Relaxed crystal structures

CaPtO3 (Cmcm), relaxed in PBE:
{"group": "Cmcm", "cell": {"a": 3.18, "b": 9.987, "c": 7.416}, "sites": [["Ca", "4c", 0, 0.2511, 0.25], ["Pt", "4a", 0, 0, 0], ["O", "4c", 0, 0.9162, 0.25], ["O", "8f", 0, 0.3724, 0.5464]]}

CaSb2O6 (P42/mnm), relaxed in PBE:
{"group": "P4_2/mnm", "cell": {"a": 4.899, "c": 9.698}, "sites": [["Ca", "2a", 0, 0, 0], ["Sb", "4e", 0, 0, 0.3321], ["O", "4f", 0.323, 0.323, 0], ["O", "8j", 0.2929, 0.2929, 0.316]]}

Au2O3 (Fdd2), relaxed in PBE:
{"group": "Fdd2", "cell": {"a": 12.968, "b": 10.59, "c": 4.054}, "sites": [["Au", "16b", 0.0456, 0.1339, 0], ["O", "16b", 0.082, 0.2677, 0.3636], ["O", "8a", 0, 0, 0.6945]]}

Ba2Pt3O8 (R-3m), relaxed in PBE:
{"group": "R-3m", "cell": {"a": 6.473, "c": 17.138}, "sites": [["Ba", "6c", 0, 0, 0.1414], ["Pt", "9e", 0.5, 0, 0], ["O", "6c", 0, 0, 0.3879], ["O", "18h", 0.812, 0.188, 0.0612]]}

CaTaO2N (Pmc21), relaxed in PBE:
{"group": "Pmc2_1", "cell": {"a": 7.84, "b": 5.598, "c": 5.716}, "sites": [["Ca", "2a", 0, 0.7425, 0.035], ["Ca", "2b", 0.5, 0.7653, 0.9531], ["Ta", "4c", 0.7543, 0.2648, 0.0005], ["O", "2a", 0, 0.847, 0.4551], ["O", "2b", 0.5, 0.6689, 0.4999], ["O", "4c", 0.2973, 0.0371, 0.6858], ["N", "4c", 0.7958, 0.4655, 0.267]]}
